Relaxed structures: P4/nmm PrOI(001) on R3m InGaZnO4(11-20)

9 cells of PrOI(001) on 3 of InGaZnO4(11-20), with [210] along [1-10-1]; the film is strained by +1.7% and −4.4% in the plane and +3.2% along its normal. The learned potential PET-MAD placed the film on the substrate, for up to three pairs of terminations. DFT then relaxed up to 6 Å on each side of the interface, with the rest of the substrate held and the rest of the film rigid, and the same atoms of each slab alone.

The interface (33 Ga, 36 I, 33 In, 168 O, 36 Pr and 33 Zn atoms), relaxed in r2SCAN+rVV10:
339
Lattice="1.911 8.5737 0 -17.1989 0 0 0 0 50.4" pbc="T T F"
O -13.31 4.18 7.398
O -7.577 4.18 7.398
O -1.844 4.18 7.398
O -13.363 7.833 7.428
O -7.63 7.833 7.428
O -1.897 7.833 7.428
O -11.153 2.14 7.508
O -5.42 2.14 7.508
O 0.313 2.14 7.508
O -15.416 5.733 7.541
O -9.683 5.733 7.541
O -3.95 5.733 7.541
In -15.264 3.436 7.655
In -9.531 3.436 7.655
In -3.798 3.436 7.655
Ga -13.57 6.018 7.669
Ga -7.837 6.018 7.669
Ga -2.104 6.018 7.669
Zn -16.832 0.28 7.767
Zn -11.1 0.28 7.767
Zn -5.367 0.28 7.767
O -10.439 8.067 9.036
O -4.706 8.067 9.036
O 1.027 8.067 9.036
Zn -12.371 8.566 9.05
Zn -6.638 8.566 9.05
Zn -0.905 8.566 9.05
O -14.285 2 9.068
O -8.553 2 9.068
O -2.82 2 9.068
In -12.397 3.05 9.069
In -6.665 3.05 9.069
In -0.932 3.05 9.069
Ga -10.542 6.088 9.15
Ga -4.809 6.088 9.15
Ga 0.924 6.088 9.15
O -12.428 6.097 9.213
O -6.696 6.097 9.213
O -0.963 6.097 9.213
O -10.586 4.138 9.382
O -4.853 4.138 9.382
O 0.88 4.138 9.382
O -11.488 1.94 10.798
O -5.755 1.94 10.798
O -0.022 1.94 10.798
In -15.287 2.963 10.825
In -9.554 2.963 10.825
In -3.821 2.963 10.825
O -13.411 4.095 10.792
O -7.678 4.095 10.792
O -1.945 4.095 10.792
Ga -13.383 6.053 10.829
Ga -7.65 6.053 10.829
Ga -1.917 6.053 10.829
O -15.283 6.177 10.807
O -9.55 6.177 10.807
O -3.817 6.177 10.807
O -13.33 8.072 10.762
O -7.597 8.072 10.762
O -1.864 8.072 10.762
Zn -15.267 8.552 10.818
Zn -9.534 8.552 10.818
Zn -3.801 8.552 10.818
Zn -14.332 0.006 12.454
Zn -8.599 0.006 12.454
Zn -2.866 0.006 12.454
O -14.332 1.974 12.454
O -8.599 1.974 12.454
O -2.867 1.974 12.454
In -12.421 3.033 12.454
In -6.688 3.033 12.454
In -0.956 3.033 12.454
O -16.243 4.107 12.454
O -10.51 4.107 12.454
O -4.777 4.107 12.454
O -12.421 6.074 12.454
Ga -10.51 6.055 12.454
O -6.688 6.074 12.454
Ga -4.777 6.055 12.454
O -0.956 6.074 12.454
Ga 0.956 6.055 12.454
O -10.51 8.024 12.454
O -4.777 8.024 12.454
O 0.956 8.024 12.454
Zn -11.466 0.006 14.109
Zn -5.733 0.006 14.109
Zn 0 0.006 14.109
O -11.466 1.974 14.109
O -5.733 1.974 14.109
O 0 1.974 14.109
In -15.288 3.033 14.109
In -9.555 3.033 14.109
In -3.822 3.033 14.109
O -13.377 4.107 14.109
O -7.644 4.107 14.109
O -1.911 4.107 14.109
O -15.288 6.074 14.109
Ga -13.377 6.055 14.109
O -9.555 6.074 14.109
Ga -7.644 6.055 14.109
O -3.822 6.074 14.109
Ga -1.911 6.055 14.109
O -13.377 8.024 14.109
O -7.644 8.024 14.109
O -1.911 8.024 14.109
Zn -14.332 0.006 15.764
Zn -8.599 0.006 15.764
Zn -2.866 0.006 15.764
O -14.332 1.974 15.764
O -8.599 1.974 15.764
O -2.867 1.974 15.764
In -12.421 3.033 15.764
In -6.688 3.033 15.764
In -0.956 3.033 15.764
O -16.243 4.107 15.764
O -10.51 4.107 15.764
O -4.777 4.107 15.764
O -12.421 6.074 15.764
Ga -10.51 6.055 15.764
O -6.688 6.074 15.764
Ga -4.777 6.055 15.764
O -0.956 6.074 15.764
Ga 0.956 6.055 15.764
O -10.51 8.024 15.764
O -4.777 8.024 15.764
O 0.956 8.024 15.764
Zn -11.466 0.006 17.419
Zn -5.733 0.006 17.419
Zn 0 0.006 17.419
O -11.466 1.974 17.419
O -5.733 1.974 17.419
O 0 1.974 17.419
In -15.288 3.033 17.419
In -9.555 3.033 17.419
In -3.822 3.033 17.419
O -13.377 4.107 17.419
O -7.644 4.107 17.419
O -1.911 4.107 17.419
O -15.288 6.074 17.419
Ga -13.377 6.055 17.419
O -9.555 6.074 17.419
Ga -7.644 6.055 17.419
O -3.822 6.074 17.419
Ga -1.911 6.055 17.419
O -13.377 8.024 17.419
O -7.644 8.024 17.419
O -1.911 8.024 17.419
Zn -14.332 0.006 19.074
Zn -8.599 0.006 19.074
Zn -2.866 0.006 19.074
O -14.332 1.974 19.074
O -8.599 1.974 19.074
O -2.867 1.974 19.074
In -12.421 3.033 19.074
In -6.688 3.033 19.074
In -0.956 3.033 19.074
O -16.243 4.107 19.074
O -10.51 4.107 19.074
O -4.777 4.107 19.074
O -12.421 6.074 19.074
Ga -10.51 6.055 19.074
O -6.688 6.074 19.074
Ga -4.777 6.055 19.074
O -0.956 6.074 19.074
Ga 0.956 6.055 19.074
O -10.51 8.024 19.074
O -4.777 8.024 19.074
O 0.956 8.024 19.074
O -11.489 1.946 20.733
O -5.754 1.945 20.729
O -0.024 1.944 20.728
In -15.285 2.961 20.702
In -9.552 2.962 20.708
In -3.821 2.963 20.71
O -13.407 4.096 20.739
O -7.675 4.096 20.738
O -1.947 4.095 20.731
Ga -13.38 6.051 20.706
Ga -7.654 6.054 20.693
Ga -1.918 6.054 20.697
O -15.28 6.179 20.719
O -9.554 6.172 20.722
O -3.816 6.168 20.719
Zn -15.266 8.56 20.709
Zn -9.54 8.561 20.714
Zn -3.801 8.561 20.711
O -13.33 8.066 20.768
O -7.609 8.073 20.761
O -1.868 8.065 20.765
O 0.889 4.141 22.145
O -10.572 4.129 22.167
O -4.839 4.131 22.175
O -12.427 6.093 22.327
O -6.681 6.119 22.291
O -0.956 6.082 22.308
In -0.948 3.055 22.44
Ga -10.541 6.077 22.378
Ga -4.801 6.086 22.373
Ga 0.927 6.088 22.371
Zn -14.28 0.003 22.475
Zn -8.551 0.004 22.468
Zn -2.825 0.01 22.473
O -14.29 2.003 22.467
O -8.557 2.006 22.478
O -2.841 2.004 22.477
In -12.393 3.043 22.456
In -6.659 3.036 22.45
O -10.443 8.058 22.494
O -4.713 8.068 22.477
O 1.016 8.067 22.485
Zn -16.843 0.283 23.748
Zn -11.112 0.272 23.771
Zn -5.395 0.254 23.779
Ga -7.813 6.022 23.833
Ga -2.096 6.001 23.848
In -15.269 3.434 23.86
In -9.511 3.429 23.896
In -3.826 3.423 23.915
Ga -13.563 6.022 23.881
O -11.149 2.13 24.018
O -5.45 2.111 24.038
O 0.298 2.147 23.982
O -15.409 5.746 23.979
O -9.655 5.728 23.971
O -3.939 5.761 23.98
O -13.31 4.175 24.117
O -7.529 4.202 24.091
O -1.858 4.163 24.11
O -13.364 7.849 24.093
O -7.627 7.835 24.096
O -1.903 7.818 24.076
I -4.557 4.165 27.041
I -5.56 7.992 27.021
I -3.446 0.406 27.096
I -16.64 1.307 27.12
I -12.664 2.275 27.08
I -8.659 3.201 27.055
I -0.482 5.152 27.056
I -13.654 6.083 27.117
I -9.634 7.06 27.082
Pr -10.075 0.844 28.983
Pr -6.022 1.786 28.978
Pr -1.99 2.752 28.986
Pr -15.157 3.701 28.995
Pr -11.135 4.658 28.987
Pr -7.094 5.624 28.977
Pr -3.05 6.572 28.975
Pr 0.975 7.519 28.991
Pr -12.185 8.476 28.99
O -8.046 1.324 30.15
O -5.075 6.087 30.144
O -12.077 0.371 30.171
O -1.467 0.852 30.234
O -14.629 1.801 30.238
O -4.017 2.282 30.163
O -10.593 2.753 30.223
O 0.02 3.232 30.163
O -6.563 3.707 30.195
O -13.143 4.183 30.167
O -2.532 4.663 30.213
O -9.103 5.132 30.151
O -15.692 5.611 30.227
O -11.653 6.562 30.227
O -1.043 7.041 30.163
O -7.617 7.514 30.221
O -14.203 7.991 30.168
O -3.588 8.467 30.223
Pr -3.482 0.372 31.399
Pr -16.646 1.325 31.399
Pr -12.612 2.278 31.399
Pr -8.578 3.23 31.399
Pr -4.543 4.183 31.399
Pr -0.509 5.136 31.399
Pr -13.674 6.088 31.399
Pr -9.639 7.041 31.399
Pr -5.605 7.994 31.399
I -10.064 0.847 33.305
I -6.03 1.8 33.305
I -1.996 2.752 33.305
I -15.16 3.705 33.305
I -11.126 4.658 33.305
I -7.092 5.61 33.305
I -3.057 6.563 33.305
I 0.977 7.516 33.305
I -12.188 8.468 33.305
I -3.483 0.371 36.618
I -16.647 1.324 36.618
I -12.613 2.276 36.618
I -8.579 3.229 36.618
I -4.544 4.182 36.618
I -0.51 5.134 36.618
I -13.675 6.087 36.618
I -9.64 7.04 36.618
I -5.606 7.992 36.618
Pr -10.065 0.848 38.525
Pr -6.031 1.8 38.525
Pr -1.996 2.753 38.525
Pr -15.161 3.706 38.525
Pr -11.127 4.658 38.525
Pr -7.092 5.611 38.525
Pr -3.058 6.564 38.525
Pr 0.976 7.516 38.525
Pr -12.188 8.469 38.525
O -12.085 0.371 39.743
O -8.05 1.324 39.743
O -4.016 2.277 39.743
O 0.018 3.229 39.743
O -13.146 4.182 39.743
O -9.112 5.135 39.743
O -5.078 6.087 39.743
O -1.043 7.04 39.743
O -14.208 7.993 39.743
O -1.465 0.846 39.787
O -14.63 1.799 39.787
O -10.596 2.751 39.787
O -6.561 3.704 39.787
O -2.527 4.657 39.787
O -15.691 5.609 39.787
O -11.657 6.562 39.787
O -7.623 7.514 39.787
O -3.588 8.467 39.787
Pr -3.488 0.37 40.999
Pr -16.652 1.323 40.999
Pr -12.618 2.276 40.999
Pr -8.584 3.228 40.999
Pr -4.55 4.181 40.999
Pr -0.515 5.133 40.999
Pr -13.68 6.086 40.999
Pr -9.646 7.039 40.999
Pr -5.611 7.991 40.999
I -10.07 0.848 42.952
I -6.035 1.8 42.952
I -2.001 2.753 42.952
I -15.166 3.706 42.952
I -11.131 4.658 42.952
I -7.097 5.611 42.952
I -3.063 6.564 42.952
I 0.972 7.516 42.952
I -12.193 8.469 42.952

The strained slab of P4/nmm PrOI(001) alone (36 I, 36 O and 36 Pr atoms), relaxed in r2SCAN+rVV10:
108
Lattice="1.911 8.5737 0 -17.1989 0 0 0 0 30.24" pbc="T T F"
I -3.482 0.373 7.231
I -16.647 1.327 7.231
I -12.613 2.28 7.231
I -8.578 3.233 7.231
I -4.544 4.186 7.231
I -0.51 5.138 7.231
I -13.674 6.09 7.231
I -9.639 7.042 7.231
I -5.605 7.994 7.231
Pr -10.065 0.851 9.144
Pr -6.03 1.803 9.144
Pr -1.996 2.756 9.144
Pr -15.161 3.708 9.144
Pr -11.126 4.661 9.144
Pr -7.092 5.614 9.144
Pr -3.058 6.566 9.144
Pr 0.977 7.519 9.144
Pr -12.188 8.472 9.144
O -12.082 0.374 10.32
O -8.047 1.327 10.32
O -4.013 2.28 10.32
O 0.021 3.232 10.32
O -13.143 4.185 10.32
O -9.109 5.138 10.32
O -5.075 6.09 10.32
O -1.04 7.043 10.32
O -14.205 7.995 10.32
O -1.465 0.851 10.383
O -14.63 1.803 10.383
O -10.595 2.756 10.383
O -6.561 3.709 10.383
O -2.527 4.661 10.383
O -15.691 5.614 10.383
O -11.657 6.566 10.383
O -7.623 7.519 10.383
O -3.588 8.472 10.383
Pr -3.482 0.374 11.559
Pr -16.647 1.327 11.559
Pr -12.613 2.28 11.559
Pr -8.578 3.232 11.559
Pr -4.544 4.185 11.559
Pr -0.51 5.138 11.559
Pr -13.674 6.09 11.559
Pr -9.64 7.043 11.559
Pr -5.606 7.995 11.559
I -10.065 0.849 13.464
I -6.031 1.802 13.464
I -1.996 2.755 13.464
I -15.161 3.707 13.464
I -11.127 4.66 13.464
I -7.092 5.612 13.464
I -3.058 6.565 13.464
I 0.976 7.518 13.464
I -12.188 8.47 13.464
I -3.483 0.373 16.777
I -16.648 1.326 16.777
I -12.614 2.278 16.777
I -8.579 3.231 16.777
I -4.545 4.184 16.777
I -0.511 5.136 16.777
I -13.675 6.089 16.777
I -9.641 7.042 16.777
I -5.607 7.994 16.777
Pr -10.065 0.85 18.684
Pr -6.031 1.802 18.684
Pr -1.997 2.755 18.684
Pr -15.161 3.708 18.684
Pr -11.127 4.66 18.684
Pr -7.093 5.613 18.684
Pr -3.059 6.566 18.684
Pr 0.976 7.518 18.684
Pr -12.189 8.471 18.684
O -12.085 0.373 19.902
O -1.466 0.848 19.947
O -8.051 1.326 19.902
O -14.63 1.801 19.947
O -4.016 2.279 19.902
O -10.596 2.753 19.947
O 0.018 3.231 19.902
O -6.562 3.706 19.947
O -13.147 4.184 19.902
O -2.527 4.659 19.947
O -9.112 5.137 19.902
O -15.692 5.611 19.947
O -5.078 6.089 19.902
O -11.658 6.564 19.947
O -1.044 7.042 19.902
O -7.623 7.516 19.947
O -14.208 7.995 19.902
O -3.589 8.469 19.947
Pr -3.488 0.372 21.158
Pr -16.653 1.325 21.158
Pr -12.619 2.278 21.158
Pr -8.584 3.23 21.158
Pr -4.55 4.183 21.158
Pr -0.516 5.136 21.158
Pr -13.68 6.088 21.158
Pr -9.646 7.041 21.158
Pr -5.612 7.993 21.158
I -10.07 0.85 23.111
I -6.036 1.802 23.111
I -2.002 2.755 23.111
I -15.166 3.708 23.111
I -11.132 4.66 23.111
I -7.098 5.613 23.111
I -3.063 6.566 23.111
I 0.971 7.518 23.111
I -12.193 8.471 23.111
